Relaxed surfaces of InYO3 (I212121)

Miller indices refer to the conventional cell with roughly a = 10.4 Å, b = 10.4 Å, c = 10.4 Å. A slab's termination, or an adsorbate's site, needn't be the most stable one. Unless it was free, the lattice is the bulk crystal's, which may come from another functional.

A (111) slab (32 In, 96 O and 32 Y atoms), relaxed in r2SCAN with the first 74 atoms held:
160
Lattice="14.6915 0 0 7.3432 12.7369 0 0 0 26.4277" pbc="T T F"
O 7.026 0.064 10.939
O 3.964 6.66 10.936
O 11.139 6.036 10.986
O 11.345 12.723 11.049
O 12.659 3.517 11.067
O 20.003 9.259 11.122
O 14.406 6.428 11.264
O 16.598 9.388 11.257
O 13.057 9.75 11.259
Y 8.945 1.226 11.546
Y 3.95 4.429 11.519
Y 9.185 7.155 11.531
In 12.615 7.595 11.544
In 14.934 10.778 11.547
Y 16.531 7.191 11.557
In 7.362 4.289 11.694
In 11.071 10.657 11.741
In 14.645 4.275 11.761
In 18.355 10.599 11.776
Y 2.083 0.947 11.94
Y 5.514 1.351 11.929
In 10.782 4.132 11.94
In 5.756 7.315 11.942
Y 12.86 1.387 11.955
Y 7.075 10.481 11.967
O 14.941 2.165 12.272
O 10.731 8.572 12.325
O 9.055 11.481 12.271
O 20.034 11.913 12.286
O 16.661 5.051 12.36
O 16.721 11.937 12.359
O 10.778 1.946 12.582
O 3.623 2.476 12.565
O 7.64 8.377 12.601
O 7.404 2.326 12.777
O 5.682 5.209 12.762
O 8.996 5.286 12.76
O 13.059 7.473 13.651
O 16.464 7.644 13.728
O 14.577 10.517 13.66
O 14.372 4.314 13.939
O 11.31 10.91 13.936
O 11.347 4.237 14.05
O 18.485 10.287 13.986
O 5.314 0.772 14.122
O 5.314 7.767 14.068
O 1.909 0.902 14.258
O 13.06 1.263 14.26
O 7.061 10.678 14.264
In 14.937 2.291 14.547
Y 16.291 5.476 14.546
Y 11.296 8.679 14.52
Y 16.531 11.405 14.532
In 19.961 11.846 14.545
Y 9.185 11.441 14.557
In 11.074 2.171 14.741
In 14.708 8.539 14.695
In 3.666 2.113 14.777
In 7.299 8.525 14.762
Y 9.428 5.198 14.941
Y 12.86 5.601 14.93
In 18.128 8.382 14.94
In 13.102 11.565 14.942
Y 7.077 1.995 14.967
Y 5.514 5.637 14.955
O 10.733 0.085 15.325
O 9.058 2.994 15.272
O 5.345 3.426 15.286
O 7.596 6.415 15.272
O 2.032 3.45 15.359
O 9.316 9.301 15.36
O 18.124 6.196 15.583
O 10.969 6.726 15.566
O 14.986 12.627 15.601
O 14.606 2.086 7.75
O 20.359 11.723 7.742
O 9.16 11.845 7.774
O 11.187 2.346 8.121
O 9.207 5.199 8.135
O 7.159 8.456 8.064
O 3.819 1.954 8.193
O 7.104 2.198 8.165
O 12.603 5.069 8.245
O 5.771 5.392 8.164
O 18.635 8.358 8.194
O 12.734 12.011 8.241
In 14.717 0.056 8.53
Y 9.179 3.005 8.508
Y 11.407 0.191 8.601
Y 1.799 2.836 8.581
In 5.346 3.318 8.564
In 7.589 6.497 8.561
Y 8.904 9.796 8.592
In 7.194 0.144 8.813
In 3.972 6.415 8.801
Y 20.246 9.795 8.824
In 13.054 3.056 8.862
In 10.976 6.215 8.85
In 10.799 12.679 8.866
Y 16.835 9.407 9.028
Y 12.847 9.947 9.045
Y 14.343 6.183 9.063
O 14.991 10.629 9.112
O 16.236 7.287 9.224
O 12.692 7.721 9.177
O 9.225 0.753 9.287
O 3.359 4.454 9.258
O 9.497 7.682 9.348
O 15.029 4.172 9.639
O 10.792 10.386 9.614
O 18.311 10.943 9.587
O 13.033 0.94 9.808
O 1.649 1.057 9.781
O 7.419 10.751 9.793
O 5.727 3.236 10.675
O 9.115 3.397 10.677
O 7.234 6.245 10.671
O 14.746 6.582 15.813
O 13.03 9.472 15.784
O 16.341 9.521 15.79
O 14.686 1.961 16.616
O 20.347 11.743 16.629
O 9.029 11.852 16.69
O 3.826 1.797 16.937
O 11.262 2.442 16.91
O 7.012 8.575 16.915
O 18.692 8.4 17.108
O 12.736 12.069 17.11
O 12.571 5.036 17.155
O 9.274 5.064 17.335
O 6.973 2.3 17.369
In 5.196 3.424 17.44
O 5.844 5.584 17.383
In 7.708 6.606 17.432
Y 9.168 2.874 17.497
Y 11.282 0.168 17.626
Y 1.843 2.902 17.657
In 13.195 2.999 17.729
In 18.276 6.383 17.688
In 11.021 6.487 17.692
Y 8.942 9.765 17.681
In 14.731 12.652 17.702
Y 20.213 9.967 17.83
In 10.699 12.604 17.784
In 0.044 0.053 17.911
Y 14.481 6.253 17.99
Y 16.72 9.45 17.968
Y 12.833 9.818 17.973
O 9.187 0.788 18.205
O 3.497 4.375 18.217
O 9.364 7.615 18.284
O 12.727 7.615 18.324
O 14.866 4.177 18.398
O 16.436 7.255 18.392
O 10.877 10.564 18.435
O 14.856 10.618 18.367
O 18.271 10.857 18.405
O 1.822 0.982 18.721
O 13.015 1.112 18.669
O 7.32 10.795 18.723

A (010) slab (16 In, 48 O and 16 Y atoms), relaxed in r2SCAN with the first 32 atoms held:
80
Lattice="10.3866 0 0 0 10.4053 0 0 0 28.1637" pbc="T T F"
O 1.212 1.248 12.458
O 6.31 3.904 12.506
O 9.27 6.502 12.506
O 3.981 9.158 12.458
O 6.8 1.186 12.822
O 1.644 4.087 12.845
O 3.549 6.318 12.845
O 8.78 9.219 12.822
O 9.142 3.594 12.913
O 6.438 6.811 12.913
O 3.953 1.596 13.007
O 1.24 8.81 13.007
In 2.597 0 13.738
Y 7.79 5.203 13.74
Y 0.387 2.601 14.082
In 5.533 2.601 14.082
Y 4.806 7.804 14.082
In 10.047 7.804 14.082
Y 7.79 0 14.423
In 2.597 5.203 14.426
O 3.953 3.607 15.157
O 1.24 6.798 15.157
O 1.644 1.115 15.319
O 9.142 1.609 15.251
O 6.8 4.017 15.342
O 8.78 6.389 15.342
O 6.438 8.796 15.251
O 3.549 9.29 15.319
O 6.31 1.299 15.658
O 1.212 3.955 15.706
O 3.981 6.45 15.706
O 9.27 9.106 15.658
O 8.927 0.786 7.941
Y 9.709 2.432 9.028
Y 2.641 4.822 9.203
In 0.153 7.658 9.194
O 0.639 5.766 9.268
In 7.73 10.393 9.383
O 6.503 1.569 9.971
O 1.18 3.337 9.96
O 8.988 8.627 9.958
O 3.557 6.525 10.078
O 8.679 3.944 10.159
O 1.452 8.827 10.155
O 3.254 0.855 10.303
O 3.92 3.885 10.547
O 6.427 9.089 10.505
O 9.212 1.178 10.701
Y 5.059 0.415 11.243
In 2.626 2.436 11.427
Y 10.299 4.74 11.412
In 7.648 2.564 11.463
Y 4.991 5.426 11.517
In 2.725 7.882 11.482
Y 0.104 10.037 11.48
In 7.733 7.927 11.619
In 7.846 2.724 16.545
Y 0.203 0.223 16.647
In 2.468 2.679 16.682
Y 5.09 4.834 16.684
In 2.567 7.639 16.737
In 7.932 7.766 16.701
Y 5.281 9.942 16.751
Y 0.135 5.618 16.92
O 6.368 6.381 17.462
O 1.273 9.088 17.616
O 9.153 3.886 17.659
O 1.939 6.057 17.861
O 3.742 3.625 18.008
O 6.901 9.147 18.004
O 1.637 1.322 18.086
O 6.592 3.424 18.206
O 9.077 6.772 18.192
O 4.013 8.54 18.204
In 7.85 5.19 18.78
O 4.555 0.563 18.896
In 5.041 2.455 18.97
Y 2.552 10.025 18.96
Y 5.871 7.635 19.135
O 6.653 5.989 20.222

A (101) slab (16 In, 48 O and 16 Y atoms), relaxed in r2SCAN with the first 33 atoms held:
80
Lattice="9.0015 0 0 3.0049 8.4852 0 0 0 28.7805" pbc="T T F"
In 4.285 3.45 11.566
Y 10.29 7.69 11.566
O 4.003 1.315 11.68
O 5.066 5.569 11.665
O 8.102 7.158 11.746
Y 1.705 1.205 11.84
O 8.305 4.437 13.148
O 11.1 6.302 13.105
Y 7.668 2.238 13.176
In 4.497 0.03 13.426
In 1.514 4.218 13.445
O 5.341 8.147 13.38
O 6.675 0.286 13.531
O 3.724 3.947 13.653
Y 4.27 6.199 13.663
O 0.858 2.121 13.78
In 10.285 7.269 15.001
O 3.802 1.371 15.074
O 6.785 2.865 15.112
O 8.01 7.203 15.105
In 1.675 0.763 15.242
Y 7.677 5.007 15.242
O 9.994 5.133 15.371
O 5.496 5.427 15.379
O 3.397 7.446 15.409
In 4.674 3.303 15.482
O 9.669 1.986 16.704
Y 4.686 0.131 16.82
O 9.996 8.38 16.83
In 7.473 2.068 17.039
O 3.46 4.375 16.952
In 4.428 6.343 17.058
O 5.497 8.257 17.103
O 3.832 7.081 7.747
O 2.234 2.912 7.821
Y 1.697 0.698 7.903
O 6.41 3.307 7.914
O 9.535 5.862 7.882
O 3.997 0.835 7.994
In 4.363 2.849 7.963
O 8.568 1.084 8.139
In 7.691 4.945 8.074
In 10.806 7.566 8.263
O 6.654 6.237 9.321
Y 1.697 4.368 9.359
O 4.04 4.175 9.537
O 6.466 0.155 9.63
In 7.479 2.059 9.649
In 4.486 6.323 9.655
O 8.517 3.961 9.785
Y 7.314 8.335 9.926
O 2.024 0.004 9.972
O 2.343 6.429 10.056
Y 7.253 5.131 11.328
O 8.524 1.066 11.41
O 6.403 2.996 11.414
O 2.018 3.436 11.431
Y 10.287 4.069 17.262
O 5.303 2.225 17.413
O 7.982 4.206 17.359
Y 1.277 0.857 18.656
O 8.045 7.529 18.713
O 5.496 5.315 18.841
O 3.394 7.237 18.801
In 10.287 7.633 18.887
O 8.06 1.318 18.994
O 2.145 2.872 19.034
Y 4.287 3.432 19.014
O 9.956 5.517 18.974
Y 7.701 5.365 19.338
O 2.392 0.176 20.407
O 5.16 2.013 20.47
Y 4.734 6.511 20.534
In 1.505 4.213 20.571
In 7.516 8.394 20.601
O 8.549 3.668 20.812
Y 7.225 1.821 20.869
O 3.407 4.769 20.888
O 9.725 8.197 20.92
O 6.847 6.422 21.088

A (110) slab (16 In, 48 O and 16 Y atoms), relaxed in r2SCAN with the first 33 atoms held:
80
Lattice="9.0015 0 0 -2.9876 8.4913 0 0 0 28.7226" pbc="T T F"
Y 4.315 2.923 11.566
O 6.487 3.373 11.634
Y -1.705 7.133 11.566
O 2.029 2.967 11.696
Y 7.302 1.204 11.808
O -0.479 5.262 11.756
O -0.634 8.353 13.111
O 2.034 6.388 13.157
In 4.31 6.51 13.162
O -0.467 2.302 13.349
In 7.455 4.267 13.39
In 4.514 0.007 13.453
O 6.423 6.246 13.52
O 6.693 0.043 13.727
Y 1.723 1.968 13.676
O 4.02 2.161 13.691
O 6.409 3.203 15.038
O 4.02 5.483 15.04
In -1.295 7.293 14.996
O -0.478 5.185 15.07
Y 7.685 1.329 15.239
Y 1.716 5.61 15.239
O 0.875 0.747 15.44
O 2.043 3.399 15.408
O 0.831 7.742 15.438
In 4.302 3.328 15.482
Y 7.279 4.408 16.802
O -2.303 6.639 16.787
O 3.814 8.457 16.751
O 3.741 1.77 16.958
In 4.503 6.39 17.025
In 1.531 2.086 17.088
O -0.68 2.453 17.129
O 5.553 1.183 7.83
O 1.039 1.319 7.754
O 0.243 7.152 7.826
Y 1.723 5.583 7.942
Y 7.815 1.418 7.953
In 4.958 3.205 8.021
O 3.862 4.936 7.978
O 6.993 3.536 8.092
O 5.149 7.759 8.197
In -1.725 7.705 8.281
Y 4.283 0.17 9.333
O 0.862 4.249 9.327
O 3.683 2.416 9.497
O 6.743 6.012 9.64
In 1.52 2.156 9.683
In 4.579 6.35 9.652
O 2.366 6.68 9.667
O -0.636 1.973 10.019
In -1.27 4.145 9.979
O 2.124 0.097 10.095
Y 1.722 5.181 11.319
O 5.107 0.753 11.392
O 4.006 5.135 11.442
O 5.127 7.668 11.389
In 1.717 8.364 17.265
O 5.08 4.291 17.383
O 2.362 6.171 17.353
Y 7.695 0.947 18.691
O 2.136 3.478 18.724
O -0.784 5.073 18.708
O 0.987 0.874 18.798
Y -1.664 7.176 18.909
O 0.506 7.591 18.907
Y 4.277 2.918 18.99
O 5.027 7.194 19.042
O 5.519 1.084 19.069
Y 1.367 5.507 19.31
In 1.209 2.374 20.393
O 5.344 4.194 20.435
In 4.421 0.053 20.55
O 8.044 2.203 20.467
In -1.43 4.276 20.626
O 3.188 1.672 20.787
O 2.611 6.878 20.841
Y 4.802 6.191 20.898
O -2.04 6.365 20.972
O 0.68 4.304 21.068
